Relaxed point defects in IrScSb2Sr4O12 (R-3)

Each is one defect in a periodic cell, named by the atoms that it adds and removes. Nearby atoms may have rearranged, and its site needn't be the most stable one. Unless it was free, the lattice is the bulk crystal's, which may come from another functional.

Sr in place of one Ir atom (Ir2O36Sb6Sc3Sr13, charge -1), loosely relaxed in r2SCAN:
60
Lattice="-2.8542 -1.6479 -9.1141 -8.5626 -4.9436 0 -8.5626 4.9436 0" pbc="T T T"
Ir -8.565 -1.649 -9.093
Sr -11.496 -3.266 -8.057
Sr -8.5 1.68 -8.06
O -13.96 -3.339 -7.96
O -15.901 -1.081 -7.962
O -12.971 -0.51 -7.961
Sr -14.256 1.589 -8.038
O -10.026 -5.268 -7.921
O -8.118 -3.272 -7.891
O -10.198 -1.226 -7.897
O -4.697 -1.085 -7.928
O -7.379 -0.457 -7.88
O -10.962 1.424 -7.925
Sb -8.525 -4.898 -6.811
Sb -11.393 -0.053 -6.797
Sb -5.765 0.01 -6.789
Sr -8.565 -1.656 -5.757
Sr -14.275 -1.642 -5.792
O -12.638 1.087 -5.753
O -12.73 -4.415 -5.735
O -17.417 -1.586 -5.73
O -11.776 -1.649 -5.745
Sr -2.848 -1.641 -5.672
O -15.549 0.528 -5.717
O -6.951 1.116 -5.713
O -9.712 -3.887 -5.6
O -6.063 -1.547 -5.614
O -9.885 0.446 -5.625
Sc -11.403 -3.302 -4.558
Sc -5.707 -3.296 -4.559
Sc -8.577 1.656 -4.559
O -10.097 -2.093 -3.487
O -13.911 -0.103 -3.507
O -10.266 2.242 -3.514
Sr -8.566 -4.946 -3.444
O -13.027 -2.768 -3.399
O -7.34 -2.729 -3.37
O -4.428 -2.174 -3.402
O -2.56 -0.062 -3.389
Sr -11.413 0.009 -3.36
O -8.21 0.005 -3.37
O -7.248 2.768 -3.385
Sr -5.708 -0.005 -3.323
Sb -14.215 -1.657 -2.329
Sb -8.586 -1.595 -2.321
Sb -11.454 3.254 -2.304
O -9.009 -3.078 -1.196
O -12.606 -1.191 -1.23
O -7.007 -1.135 -1.159
O -15.287 -0.555 -1.2
O -4.083 -0.562 -1.16
O -9.779 -0.429 -1.21
O -11.863 1.623 -1.231
O -6.026 1.697 -1.153
O -9.956 3.622 -1.191
Sr -11.477 -3.326 -1.063
Sr -5.725 -3.233 -1.076
Sr -8.488 1.618 -1.061
Ir -11.417 0.003 -0.024
Sr -8.562 4.942 0.001

Sr in place of one Sb atom (Ir3O36Sb5Sc3Sr13, charge -3), relaxed in r2SCAN:
60
Lattice="-2.8542 -1.6479 -9.1141 -8.5626 -4.9436 0 -8.5626 4.9436 0" pbc="T T T"
Ir -14.29 -1.764 -9.03
Ir -19.865 -1.609 -9.05
Ir -8.646 -1.563 -9.036
O -9.976 -5.283 -8.084
Sr -5.682 -3.26 -8.136
O -10.47 -1.103 -8.097
O -7.23 -0.392 -8.059
Sr -11.384 -3.321 -8.04
O -8.111 -3.323 -7.981
O -11.046 1.596 -7.976
Sr -8.579 1.646 -8.013
O -13.776 -3.475 -7.943
O -15.902 -1.18 -7.883
O -4.424 -1.158 -7.907
O -13.096 -0.466 -7.887
Sb -8.549 -4.916 -6.838
Sb -5.685 -0.053 -6.828
Sb -11.444 0.013 -6.838
O -9.826 -3.765 -5.873
O -6.13 -1.723 -5.925
O -9.753 0.462 -5.927
Sr -14.274 -1.654 -5.759
O -17.496 -1.579 -5.756
O -6.892 1.052 -5.754
Sr -8.564 -1.66 -5.732
O -11.763 -1.549 -5.707
O -15.629 0.468 -5.678
O -12.603 1.085 -5.695
O -12.765 -4.487 -5.633
Sr -2.868 -1.656 -5.609
Sc -11.397 -3.267 -4.571
Sc -5.745 -3.292 -4.58
Sc -8.554 1.618 -4.598
O -4.682 -2.079 -3.584
O -10.141 1.956 -3.618
O -10.898 -4.737 -3.487
O -13.054 -2.697 -3.362
O -7.417 -2.747 -3.418
O -10.088 -2.061 -3.432
O -8.166 -0.071 -3.402
O -13.955 -0.048 -3.36
O -7.24 2.78 -3.387
Sr -11.453 -0.011 -3.262
Sr -17.108 -0.017 -3.248
Sr -5.687 0.048 -3.246
Sb -8.561 -1.634 -2.283
Sr -11.423 3.288 -2.3
Sb -14.275 -1.642 -2.249
Sr -11.365 -3.392 -1.11
O -8.894 -3.226 -1.134
Sr -5.638 -3.189 -1.107
O -12.683 -1.29 -1.101
O -7.017 -1.14 -1.123
O -9.786 -0.558 -1.149
O -15.379 -0.443 -1.122
Sr -8.692 1.655 -1.101
O -6.211 1.745 -1.105
O -4.265 -0.418 -1.036
O -11.777 1.452 -1.039
O -9.668 3.905 -1.028

Sr in place of one Sb atom (Ir3O36Sb5Sc3Sr13, charge -2, atomic moments summing to 0.9 μB), relaxed in r2SCAN:
60
Lattice="-2.8542 -1.6479 -9.1141 -8.5626 -4.9436 0 -8.5626 4.9436 0" pbc="T T T"
Ir -19.867 -1.608 -9.054
Ir -14.295 -1.754 -9.037
Ir -8.638 -1.571 -9.04
O -9.961 -5.306 -8.119
Sr -5.675 -3.25 -8.083
O -10.446 -1.1 -8.098
O -7.223 -0.402 -8.07
Sr -11.384 -3.32 -8.026
O -8.115 -3.324 -7.981
O -11.04 1.61 -7.977
Sr -8.574 1.637 -7.998
O -13.797 -3.432 -7.939
O -15.863 -1.201 -7.862
O -4.404 -1.129 -7.914
O -13.091 -0.474 -7.907
Sb -8.55 -4.923 -6.843
Sb -11.442 0.012 -6.846
Sb -5.688 -0.041 -6.833
O -9.836 -3.787 -5.882
O -6.118 -1.713 -5.925
O -9.767 0.462 -5.914
O -17.496 -1.588 -5.773
O -6.899 1.051 -5.758
Sr -8.567 -1.666 -5.72
Sr -14.27 -1.649 -5.718
O -11.757 -1.552 -5.72
O -15.64 0.477 -5.677
O -12.62 1.077 -5.715
O -12.771 -4.475 -5.644
Sr -2.874 -1.657 -5.585
Sc -11.4 -3.27 -4.574
Sc -5.745 -3.29 -4.58
Sc -8.556 1.617 -4.598
O -4.666 -2.093 -3.578
O -10.13 1.963 -3.597
O -10.912 -4.74 -3.478
O -13.05 -2.69 -3.357
O -7.404 -2.741 -3.4
O -10.084 -2.072 -3.43
O -8.174 -0.068 -3.391
O -13.961 -0.044 -3.35
O -7.243 2.78 -3.377
Sr -17.111 -0.008 -3.282
Sr -11.45 -0.017 -3.314
Sr -5.689 0.042 -3.279
Sb -8.565 -1.632 -2.279
Sr -11.417 3.286 -2.285
Sb -14.276 -1.641 -2.245
Sr -5.659 -3.185 -1.153
Sr -11.377 -3.386 -1.139
O -8.899 -3.223 -1.119
O -12.686 -1.279 -1.089
O -7.027 -1.132 -1.111
O -9.804 -0.555 -1.139
O -15.394 -0.451 -1.111
Sr -8.673 1.651 -1.127
O -6.195 1.734 -1.105
O -4.276 -0.435 -1.03
O -11.778 1.422 -1.042
O -9.666 3.922 -1.002

Sc in place of one O atom (Ir3O35Sb6Sc4Sr12, charge +1), loosely relaxed in r2SCAN:
60
Lattice="-2.8542 -1.6479 -9.1141 -8.5626 -4.9436 0 -8.5626 4.9436 0" pbc="T T T"
Ir -11.322 -6.467 -9.006
Sr -8.024 1.027 -8.357
O -14.011 -3.61 -8.272
O -8.217 -3.328 -8.209
Sr -11.496 -3.171 -8.115
Sr -14.276 1.632 -8.075
O -15.973 -1.431 -8.039
O -12.949 -0.547 -7.992
O -10.926 1.606 -7.992
O -4.428 -1.217 -7.88
O -10.103 -1.112 -7.841
O -7.081 -0.995 -7.809
Sc -17.945 -1.873 -7.698
Sb -11.405 0.021 -6.831
Sb -5.589 -0.026 -6.822
Sb -8.705 -4.539 -6.734
O -12.581 -4.221 -5.955
Sr -14.333 -1.568 -5.857
O -15.563 0.659 -5.865
O -6.95 1.08 -5.876
O -12.728 1.077 -5.808
O -11.762 -1.49 -5.655
Sr -8.457 -1.402 -5.665
O -9.924 0.618 -5.702
O -17.651 -1.572 -5.642
Sr -3.077 -1.66 -5.542
O -5.813 -1.428 -5.489
O -9.654 -3.501 -5.433
Sc -5.759 -3.287 -4.555
Sc -8.614 1.717 -4.555
Sc -11.489 -3.193 -4.545
O -13.221 -2.681 -3.547
O -8.292 -0.051 -3.477
O -2.722 -0.096 -3.515
O -7.396 -2.684 -3.403
O -14.068 0 -3.368
Sr -11.469 -0.002 -3.36
O -10.229 2.167 -3.352
Sr -8.709 -4.867 -3.337
O -4.414 -2.332 -3.343
Sr -5.728 -0.006 -3.304
O -7.395 2.898 -3.31
O -10.223 -2.207 -3.169
Sb -14.315 -1.625 -2.319
Sb -8.585 -1.58 -2.279
Sb -11.471 3.251 -2.296
O -12.604 -1.305 -1.3
O -4.177 -0.542 -1.287
O -6.145 1.678 -1.257
O -10.012 3.929 -1.254
Sr -11.252 -3.491 -1.189
Sr -5.698 -3.215 -1.183
O -6.977 -1.06 -1.244
O -9.674 -0.413 -1.122
Sr -8.632 1.799 -1.118
O -8.819 -3.134 -1.035
O -11.786 1.718 -1.035
O -15.252 -0.545 -0.856
Ir -11.439 -0.093 -0.065
Ir -5.699 -0.001 -0.056

Sc in place of one O atom (Ir3O35Sb6Sc4Sr12, charge +3), loosely relaxed in r2SCAN:
60
Lattice="-2.8542 -1.6479 -9.1141 -8.5626 -4.9436 0 -8.5626 4.9436 0" pbc="T T T"
Ir -14.349 -1.695 -9.097
Ir -11.376 -6.423 -8.982
Sr -7.882 1.041 -8.409
O -8.255 -3.506 -8.291
O -14.051 -3.571 -8.24
O -11.316 1.576 -8.158
O -10.287 -1.024 -8.072
Sr -11.509 -3.167 -8.03
Sr -14.239 1.663 -8.043
O -16.122 -1.348 -7.891
O -4.495 -1.118 -7.927
O -13.07 -0.675 -7.753
O -7.159 -1.043 -7.687
Sc -9.629 2.663 -7.579
Sb -11.438 0.048 -6.851
Sb -8.563 -4.762 -6.836
Sb -5.638 0.003 -6.776
O -9.773 0.965 -6.187
O -12.668 -4.115 -5.908
O -15.55 0.649 -5.857
O -9.783 -3.678 -5.794
O -6.956 1.121 -5.809
Sr -14.242 -1.591 -5.715
Sr -8.582 -1.479 -5.661
O -17.671 -1.396 -5.725
O -12.648 1.089 -5.702
O -11.424 -1.365 -5.533
O -5.778 -1.418 -5.466
Sr -3.146 -1.549 -5.449
Sc -8.601 1.728 -4.575
Sc -5.752 -3.257 -4.525
Sc -11.442 -3.19 -4.547
O -13.163 -2.581 -3.545
O -8.479 -0.025 -3.525
O -2.764 -0.046 -3.474
O -10.268 2.254 -3.458
Sr -8.691 -4.857 -3.401
O -7.418 -2.644 -3.427
O -4.438 -2.285 -3.259
O -14.161 0.031 -3.312
Sr -11.467 0.005 -3.28
Sr -5.699 0.051 -3.316
O -7.381 2.845 -3.301
O -10.133 -2.32 -3.192
Sb -14.316 -1.615 -2.29
Sb -8.585 -1.56 -2.267
Sb -2.885 -1.649 -2.254
O -6.948 -0.957 -1.361
O -12.603 -1.204 -1.309
O -9.882 4.012 -1.33
Sr -11.207 -3.426 -1.195
Sr -5.739 -3.254 -1.217
O -6.022 1.638 -1.249
O -4.068 -0.515 -1.132
O -9.777 -0.439 -1.102
Sr -8.597 1.753 -1.149
O -11.708 1.76 -0.994
O -8.707 -3.044 -0.928
O -15.283 -0.632 -0.733
Ir -5.716 -0.041 -0.016

Sc in place of one O atom (Ir3O35Sb6Sc4Sr12, charge -1), loosely relaxed in r2SCAN:
60
Lattice="-2.8542 -1.6479 -9.1141 -8.5626 -4.9436 0 -8.5626 4.9436 0" pbc="T T T"
Ir -8.515 -1.558 -9.107
Ir -2.933 -1.658 -8.926
O -13.903 -3.484 -8.131
Sr -11.344 -3.313 -8.088
Sr -14.255 1.548 -8.09
O -10.85 1.49 -8.139
O -9.991 -5.47 -7.985
O -8.205 -3.235 -8.038
O -10.176 -1.146 -7.96
Sr -8.465 1.793 -7.985
O -15.676 -1.067 -7.92
O -12.84 -0.481 -7.946
O -7.354 -0.414 -7.818
O -4.616 -1.287 -7.715
Sb -11.301 0.088 -6.863
Sb -8.516 -4.813 -6.836
Sb -5.757 -0.018 -6.79
Sr -13.824 -1.983 -6.212
O -12.449 1.4 -5.924
O -12.75 -4.294 -5.817
O -10.003 -3.865 -5.848
Sr -8.653 -1.662 -5.754
Sr -2.708 -1.429 -5.794
O -9.763 0.589 -5.809
O -6.885 1.205 -5.703
O -17.39 -1.61 -5.649
O -11.512 -1.47 -5.645
O -6.127 -1.46 -5.504
O -13.938 -0.247 -4.706
Sc -14.042 1.77 -4.693
Sc -15.807 -0.563 -4.576
Sc -11.45 -3.281 -4.528
Sc -8.615 1.613 -4.529
O -7.419 -3.62 -4.206
O -2.72 -0.198 -3.472
O -8.263 -0.081 -3.517
O -13.088 -2.761 -3.419
Sr -11.425 -0.129 -3.376
O -10.359 2.124 -3.389
Sr -5.699 0.047 -3.287
O -10.265 -2.34 -3.223
O -7.597 2.837 -3.239
O -4.589 -2.345 -3.143
Sr -9.027 -4.611 -2.649
Sb -8.487 -1.657 -2.281
Sb -14.305 -1.515 -2.276
Sb -11.481 3.222 -2.24
O -6.85 -1.006 -1.174
O -12.632 -0.9 -1.201
O -9.654 -0.461 -1.231
O -4.012 -0.497 -1.135
O -15.682 -0.356 -1.079
Sr -8.46 1.676 -1.069
O -5.961 1.878 -1.076
Sr -5.711 -3.27 -0.976
Sr -11.624 -3.162 -1.044
O -11.805 1.729 -1.014
O -9.941 3.72 -1.018
O -9.192 -3.23 -0.725
Ir -11.295 0.002 -0.03

Sc in place of one O atom (Ir3O35Sb6Sc4Sr12, charge +2, atomic moments summing to 1 μB), loosely relaxed in r2SCAN:
60
Lattice="-2.8542 -1.6479 -9.1141 -8.5626 -4.9436 0 -8.5626 4.9436 0" pbc="T T T"
Ir -14.332 -1.72 -9.104
Ir -11.37 -6.437 -8.988
Sr -7.908 1.048 -8.413
O -14.033 -3.6 -8.262
O -8.266 -3.414 -8.253
O -11.254 1.574 -8.172
O -10.277 -1.04 -8.062
Sr -5.721 -3.299 -8.042
Sr -11.504 -3.153 -8.039
O -16.037 -1.44 -7.89
O -4.497 -1.159 -7.916
O -13.058 -0.667 -7.77
O -7.158 -1.02 -7.702
Sc -9.572 2.732 -7.55
Sb -11.422 0.065 -6.866
Sb -8.657 -4.727 -6.835
Sb -5.63 -0.005 -6.785
O -9.747 0.95 -6.183
O -12.644 -4.129 -5.933
O -15.596 0.669 -5.869
Sr -14.292 -1.562 -5.754
O -6.931 1.117 -5.803
O -9.765 -3.629 -5.664
Sr -8.565 -1.475 -5.675
O -12.659 1.096 -5.726
O -17.645 -1.442 -5.613
Sr -3.136 -1.572 -5.457
O -5.782 -1.414 -5.461
O -11.429 -1.343 -5.535
Sc -8.603 1.735 -4.571
Sc -5.772 -3.264 -4.536
Sc -11.451 -3.178 -4.546
O -13.188 -2.571 -3.569
O -8.46 -0.05 -3.544
O -2.786 -0.057 -3.491
Sr -8.71 -4.859 -3.439
O -7.427 -2.665 -3.423
O -10.295 2.198 -3.445
O -4.459 -2.288 -3.263
O -14.146 0.036 -3.32
Sr -11.476 -0.016 -3.271
Sr -5.702 0.059 -3.323
O -7.396 2.865 -3.287
O -10.16 -2.317 -3.157
Sb -2.9 -1.668 -2.266
Sb -14.321 -1.605 -2.293
Sb -8.58 -1.562 -2.269
O -6.931 -0.952 -1.377
O -9.903 3.983 -1.355
O -12.591 -1.235 -1.315
O -6.059 1.667 -1.265
Sr -11.189 -3.465 -1.181
Sr -5.734 -3.226 -1.182
O -4.072 -0.523 -1.144
O -9.735 -0.424 -1.117
Sr -8.599 1.76 -1.146
O -11.733 1.749 -0.989
O -8.696 -3.035 -0.911
O -15.259 -0.593 -0.738
Ir -5.71 -0.014 -0.039

Sc in place of one Sr atom (Ir3O36Sb6Sc4Sr11, charge +1), loosely relaxed in r2SCAN:
60
Lattice="-2.8542 -1.6479 -9.1141 -8.5626 -4.9436 0 -8.5626 4.9436 0" pbc="T T T"
Ir -8.527 -1.669 -9.094
Ir -2.888 -1.663 -9.106
Ir -14.267 -1.606 -9.093
Sc -5.709 -3.295 -8.446
O -10.056 -5.392 -8.059
O -13.894 -3.434 -8.068
O -10.29 -1.081 -8.06
O -7.894 -3.358 -7.991
Sr -11.411 -3.297 -8.047
O -4.65 -1.376 -7.974
O -13.124 -0.215 -7.98
Sr -8.549 1.642 -8.025
O -15.871 -1.174 -7.881
O -7.33 -0.495 -7.902
O -11.018 1.646 -7.934
Sb -17.082 0.006 -6.851
Sb -11.436 0.032 -6.853
Sb -5.715 -0.033 -6.852
O -12.678 -4.441 -5.83
O -9.791 -3.829 -5.839
Sr -14.29 -1.629 -5.758
O -11.768 -1.613 -5.82
Sr -8.533 -1.633 -5.763
Sr -11.412 3.276 -5.84
O -17.46 -1.581 -5.724
O -9.873 0.521 -5.747
O -6.91 1.079 -5.736
O -6.001 -1.544 -5.628
O -15.628 0.513 -5.628
O -12.587 1.059 -5.631
Sc -11.411 -3.294 -4.611
Sc -5.703 -3.292 -4.575
Sc -8.56 1.649 -4.578
O -13.022 -2.704 -3.402
O -7.321 -2.709 -3.359
O -10.088 -2.199 -3.427
O -8.272 -0.053 -3.405
Sr -17.063 0.029 -3.4
O -13.961 -0.042 -3.36
Sr -11.411 -0.046 -3.406
Sr -5.765 0.009 -3.4
O -7.234 2.742 -3.386
O -4.431 -2.168 -3.279
O -2.521 -0.032 -3.349
O -10.183 2.203 -3.318
Sb -14.264 -1.649 -2.275
Sb -8.569 -1.646 -2.28
Sb -2.853 -1.64 -2.298
O -6.983 -1.168 -1.154
O -15.514 -0.536 -1.174
O -9.777 -0.495 -1.183
Sr -11.429 -3.251 -1.126
Sr -5.742 -3.312 -1.136
O -8.972 -3.228 -1.126
O -12.705 -1.144 -1.128
Sr -8.522 1.634 -1.123
O -6.045 1.687 -1.139
O -3.907 -0.571 -0.927
O -11.806 1.85 -0.918
O -9.962 3.687 -0.934

Sc in place of one Sb atom (Ir3O36Sb5Sc4Sr12, charge -2), loosely relaxed in r2SCAN:
60
Lattice="-2.8542 -1.6479 -9.1141 -8.5626 -4.9436 0 -8.5626 4.9436 0" pbc="T T T"
Ir -11.38 -6.567 -9.098
Ir -14.269 -1.693 -9.11
Ir -8.601 -1.625 -9.107
Sr -14.266 1.648 -8.118
O -10.095 -5.36 -7.972
O -13.862 -3.404 -7.977
Sr -11.414 -3.3 -8.032
O -8.17 -3.324 -7.962
O -15.938 -1.119 -7.995
O -4.506 -1.146 -7.962
O -13.011 -0.474 -7.967
O -7.273 -0.462 -7.994
O -11.037 1.566 -8.021
Sr -8.565 1.653 -8.026
O -10.272 -1.13 -7.947
Sb -8.555 -4.93 -6.841
Sb -11.431 0.008 -6.841
Sb -5.697 -0.014 -6.842
Sr -14.277 -1.65 -5.765
O -17.431 -1.6 -5.761
Sr -8.567 -1.634 -5.772
O -6.058 -1.607 -5.752
O -9.863 0.526 -5.76
O -12.642 1.089 -5.753
O -6.923 1.075 -5.762
O -12.728 -4.431 -5.729
O -9.772 -3.837 -5.735
O -11.766 -1.574 -5.726
O -15.577 0.502 -5.747
Sr -2.847 -1.644 -5.612
Sc -5.714 -3.3 -4.557
Sc -8.552 1.651 -4.552
Sc -11.42 -3.282 -4.547
O -4.446 -2.246 -3.458
O -10.098 2.226 -3.456
O -13.086 -2.746 -3.378
O -7.373 -2.741 -3.392
O -10.114 -2.123 -3.386
O -13.916 -0.06 -3.377
O -8.207 -0.061 -3.392
O -2.579 0.04 -3.443
O -7.254 2.818 -3.385
Sr -8.656 -4.966 -3.292
Sr -5.634 -0.07 -3.303
Sr -11.394 0.1 -3.302
Sb -14.273 -1.645 -2.268
Sb -8.564 -1.644 -2.274
Sc -2.853 -1.646 -2.274
Sr -11.427 -3.441 -1.113
O -8.955 -3.223 -1.125
O -12.684 -1.264 -1.12
O -6.998 -1.197 -1.131
O -4.208 -0.596 -1.122
O -15.405 -0.46 -1.127
O -9.73 -0.512 -1.13
O -11.654 1.596 -1.129
Sr -14.14 1.714 -1.117
Sr -8.686 1.731 -1.116
O -6.175 1.732 -1.116
O -9.828 3.943 -1.121

Sc in place of one Sb atom (Ir3O36Sb5Sc4Sr12, charge -1, atomic moments summing to 1 μB), loosely relaxed in r2SCAN:
60
Lattice="-2.8542 -1.6479 -9.1141 -8.5626 -4.9436 0 -8.5626 4.9436 0" pbc="T T T"
Ir -11.385 -6.57 -9.102
Ir -14.273 -1.687 -9.11
Ir -8.591 -1.633 -9.108
O -11.037 1.548 -8.058
Sr -14.252 1.646 -8.072
O -10.086 -5.383 -7.997
O -13.884 -3.382 -7.978
Sr -11.415 -3.303 -8.008
O -8.17 -3.324 -7.968
O -15.918 -1.13 -8
O -4.487 -1.132 -7.966
O -13.003 -0.493 -7.97
O -7.27 -0.481 -8.01
Sr -8.563 1.643 -8.012
O -10.23 -1.137 -7.941
Sb -8.554 -4.934 -6.846
Sb -11.425 0.008 -6.849
Sb -5.698 -0.013 -6.845
O -17.422 -1.604 -5.771
O -6.047 -1.606 -5.758
O -15.578 0.508 -5.755
O -9.867 0.537 -5.764
O -12.645 1.092 -5.77
O -6.931 1.063 -5.768
O -12.732 -4.416 -5.74
O -9.781 -3.852 -5.745
Sr -14.27 -1.653 -5.736
O -11.747 -1.569 -5.728
Sr -8.567 -1.638 -5.738
Sr -2.847 -1.636 -5.592
Sc -5.713 -3.299 -4.556
Sc -8.555 1.652 -4.553
Sc -11.419 -3.281 -4.547
O -13.081 -2.734 -3.379
O -7.366 -2.73 -3.379
O -4.445 -2.247 -3.447
O -10.111 -2.133 -3.374
O -13.931 -0.058 -3.373
O -8.224 -0.058 -3.38
O -2.59 0.039 -3.436
O -10.095 2.234 -3.44
O -7.254 2.81 -3.381
Sr -8.654 -4.96 -3.315
Sr -5.644 -0.062 -3.34
Sr -11.399 0.096 -3.336
Sb -14.275 -1.647 -2.267
Sb -8.565 -1.641 -2.264
Sc -2.857 -1.645 -2.273
Sr -11.427 -3.422 -1.134
O -8.949 -3.213 -1.103
O -12.696 -1.245 -1.114
O -7 -1.179 -1.113
O -4.226 -0.588 -1.114
O -15.436 -0.472 -1.127
O -9.745 -0.512 -1.112
O -11.655 1.584 -1.118
Sr -14.163 1.706 -1.141
Sr -8.677 1.731 -1.136
O -6.156 1.712 -1.123
O -9.833 3.963 -1.104

Ir in place of one O atom (Ir4O35Sb6Sc3Sr12, charge +1, atomic moments summing to 1.9 μB), loosely relaxed in r2SCAN:
60
Lattice="-2.8542 -1.6479 -9.1141 -8.5626 -4.9436 0 -8.5626 4.9436 0" pbc="T T T"
Ir -14.257 -1.654 -9.101
O -13.955 -3.495 -8.155
O -8.115 -3.365 -8.197
O -12.825 -0.533 -8.104
Sr -8.219 1.344 -8.126
O -10.985 1.513 -8.143
Sr -11.434 -3.246 -7.986
Sr -14.205 1.608 -8.018
O -4.444 -1.178 -7.92
O -7.134 -0.801 -7.893
O -10.082 -1.161 -7.803
O -15.669 -1.102 -7.743
Ir -18.524 -1.565 -7.48
Sb -8.49 -4.737 -6.865
Sb -11.392 0.001 -6.844
Sb -5.645 -0.021 -6.845
O -12.717 -4.262 -5.794
O -6.982 1.031 -5.842
O -12.709 1.074 -5.835
O -9.735 -3.66 -5.743
Sr -14.287 -1.642 -5.717
O -11.756 -1.537 -5.68
Sr -8.485 -1.528 -5.711
O -9.931 0.591 -5.703
O -15.611 0.661 -5.699
O -17.498 -1.533 -5.602
O -5.857 -1.506 -5.574
Sr -3.154 -1.62 -5.387
Sc -11.398 -3.247 -4.568
Sc -8.597 1.65 -4.579
Sc -14.287 1.635 -4.523
Sr -8.625 -4.954 -3.5
O -8.26 -0.09 -3.452
O -7.191 2.703 -3.502
O -13.946 -0.082 -3.448
O -2.613 -0.098 -3.436
O -13.002 -2.703 -3.316
O -7.332 -2.749 -3.316
O -10.099 -2.273 -3.302
O -4.429 -2.287 -3.299
Sr -11.413 -0.039 -3.339
Sr -5.727 0.036 -3.32
O -10.205 2.197 -3.32
Sb -14.317 -1.634 -2.313
Sb -8.56 -1.635 -2.275
Sb -2.906 -1.672 -2.237
O -15.721 -0.453 -1.473
O -9.811 -0.503 -1.257
O -4.155 -0.455 -1.293
Sr -11.433 -3.283 -1.183
Sr -8.618 1.67 -1.153
O -12.831 -1.098 -1.09
O -7.04 -1.138 -1.119
Sr -14.29 1.609 -1.149
O -6.148 1.763 -1.127
O -9.987 3.808 -1.123
O -8.935 -3.152 -0.966
O -11.827 1.729 -1.035
Ir -8.596 -4.902 -0.088
Ir -5.705 0.012 -0.032

Ir in place of one O atom (Ir4O35Sb6Sc3Sr12, charge +3), loosely relaxed in r2SCAN:
60
Lattice="-2.8542 -1.6479 -9.1141 -8.5626 -4.9436 0 -8.5626 4.9436 0" pbc="T T T"
Ir -14.289 -1.635 -9.105
Ir -11.375 3.289 -9.036
Ir -10.095 -4.699 -8.542
O -8.466 -3.45 -8.329
O -14.27 -3.555 -8.237
O -11.038 1.568 -8.123
Sr -5.782 -3.313 -7.98
O -10.25 -1.077 -8.046
Sr -11.952 -2.871 -7.856
O -4.44 -1.232 -7.857
Sr -8.451 1.527 -7.939
O -15.808 -1.239 -7.829
O -7.326 -0.838 -7.769
O -13.019 -0.572 -7.833
Sb -5.728 -0.049 -6.838
Sb -11.399 0.051 -6.822
Sb -17.092 -0.116 -6.693
O -12.757 -4.219 -5.865
O -15.542 0.702 -5.911
O -9.852 0.649 -5.827
O -6.951 1.044 -5.769
O -12.631 1.111 -5.764
Sr -8.566 -1.655 -5.672
Sr -14.283 -1.653 -5.64
Sr -2.909 -1.614 -5.641
O -11.602 -1.525 -5.649
O -5.894 -1.522 -5.569
O -9.663 -3.898 -5.525
O -17.363 -1.607 -5.533
Sc -14.278 1.638 -4.582
Sc -11.371 -3.313 -4.547
Sc -8.545 1.579 -4.519
O -14.106 -0.167 -3.518
O -8.359 -0.199 -3.54
O -2.671 -0.143 -3.471
Sr -11.361 -0.054 -3.406
Sr -5.683 -0.026 -3.425
O -7.336 -2.812 -3.306
O -13.003 -2.736 -3.345
O -4.316 -2.364 -3.347
Sr -17.148 -0.067 -3.335
O -7.203 2.521 -3.267
O -10.135 -2.337 -3.199
O -10.11 2.208 -3.249
Sb -14.259 -1.699 -2.276
Sb -8.556 -1.654 -2.269
Sb -11.408 3.286 -2.258
Sr -14.005 1.433 -1.458
O -6.89 -1.002 -1.395
O -12.7 -0.891 -1.332
Sr -11.463 -3.3 -1.186
O -15.593 -0.607 -1.218
O -9.755 -0.452 -1.18
O -4.117 -0.535 -1.182
O -9.889 4.038 -1.17
Sr -8.521 1.708 -1.123
O -8.883 -3.069 -0.861
O -11.635 1.826 -0.918
O -5.846 1.773 -0.943
Ir -5.75 -0.056 -0.028

Ir in place of one O atom (Ir4O35Sb6Sc3Sr12, charge -1), loosely relaxed in r2SCAN:
60
Lattice="-2.8542 -1.6479 -9.1141 -8.5626 -4.9436 0 -8.5626 4.9436 0" pbc="T T T"
Ir -8.504 -1.625 -9.106
Sr -11.54 -2.818 -8.249
O -4.651 -1.064 -8.189
O -11.146 1.532 -8.085
O -15.865 -1.145 -7.989
O -12.885 -0.556 -8.048
O -7.287 -0.376 -8.011
Sr -14.139 1.61 -8.005
Sr -8.638 1.707 -8.003
O -13.902 -3.269 -7.852
O -7.966 -3.179 -7.855
O -10.043 -0.965 -7.871
Ir -10.612 -5.183 -7.532
Sb -5.683 -0.02 -6.865
Sb -11.402 0.034 -6.839
Sb -16.959 0.053 -6.798
O -5.976 -1.67 -5.826
O -11.674 -1.614 -5.789
Sr -8.526 -1.568 -5.807
O -15.398 0.491 -5.781
Sr -14.267 -1.727 -5.738
O -9.921 0.672 -5.731
O -12.658 1.007 -5.719
O -6.933 0.965 -5.692
O -12.786 -4.493 -5.641
O -17.158 -1.577 -5.569
O -9.601 -3.815 -5.503
Sr -11.366 3.104 -5.442
Sc -11.363 -3.343 -4.62
Sc -5.72 -3.302 -4.556
Sc -8.523 1.644 -4.546
O -13.034 -2.679 -3.428
O -7.344 -2.709 -3.449
O -10.165 -2.15 -3.395
O -4.415 -2.19 -3.422
O -8.247 -0.093 -3.444
O -2.545 -0.099 -3.379
Sr -17.117 -0.035 -3.366
O -14 -0.047 -3.353
Sr -5.701 0.01 -3.367
O -10.211 2.161 -3.376
Sr -11.456 -0.047 -3.335
O -7.252 2.706 -3.3
Sb -14.261 -1.661 -2.264
Sb -8.584 -1.668 -2.339
Sb -11.47 3.226 -2.268
O -8.984 -3.323 -1.328
O -9.796 -0.496 -1.265
Sr -11.454 -3.338 -1.162
O -7.042 -1.127 -1.165
O -4.124 -0.542 -1.238
O -11.926 1.604 -1.21
Sr -8.532 1.666 -1.163
O -6.063 1.663 -1.184
O -12.717 -1.217 -1.112
O -15.448 -0.566 -1.103
O -9.983 3.602 -1.127
Sr -5.813 -3.28 -1.015
Ir -0.064 -0.023 -0.097
Ir -11.431 -0.024 -0.029
